Relaxed structures: Fm-3m LaTe(100) on I-42m Cu2ZnGeS4(001)

5 cells of LaTe(100) on 4 of Cu2ZnGeS4(001), with [031] along [100]; the film is strained by +2.9% and +2.9% in the plane and −0.6% along its normal. The learned potential PET-MAD placed the film on the substrate, for up to three pairs of terminations. DFT then relaxed up to 6 Å on each side of the interface, with the rest of the substrate held and the rest of the film rigid, and the same atoms of each slab alone.

The strained slab of Fm-3m LaTe(100) alone (20 La and 20 Te atoms), relaxed in r2SCAN+rVV10:
40
Lattice="10.5246 0 0 0 10.5246 0 0 0 23.04" pbc="T T F"
Te 7.9 1.415 6.524
Te 1.582 3.521 6.525
Te 5.793 5.628 6.523
Te 10.005 7.731 6.525
Te 3.689 9.834 6.528
La 0.531 0.364 6.909
La 4.742 2.47 6.912
La 8.947 4.573 6.909
La 2.637 6.678 6.909
La 6.848 8.783 6.91
La 7.874 1.425 9.829
La 1.583 3.521 9.83
La 5.788 5.618 9.827
La 9.991 7.73 9.829
La 3.681 9.852 9.832
Te 0.517 0.366 9.998
Te 4.729 2.475 10.002
Te 8.944 4.575 9.999
Te 2.626 6.684 9.998
Te 6.835 8.786 9.999
Te 7.876 1.422 13.064
Te 1.561 3.527 13.064
Te 5.771 5.632 13.064
Te 9.981 7.737 13.064
Te 3.666 9.842 13.064
La 0.511 0.368 13.193
La 4.72 2.473 13.193
La 8.93 4.578 13.193
La 2.615 6.683 13.193
La 6.825 8.788 13.193
La 7.882 1.411 16.12
La 1.567 3.516 16.12
La 5.777 5.621 16.12
La 9.987 7.726 16.12
La 3.672 9.831 16.12
Te 0.517 0.359 16.491
Te 4.726 2.464 16.491
Te 8.936 4.569 16.491
Te 2.622 6.674 16.491
Te 6.831 8.779 16.491
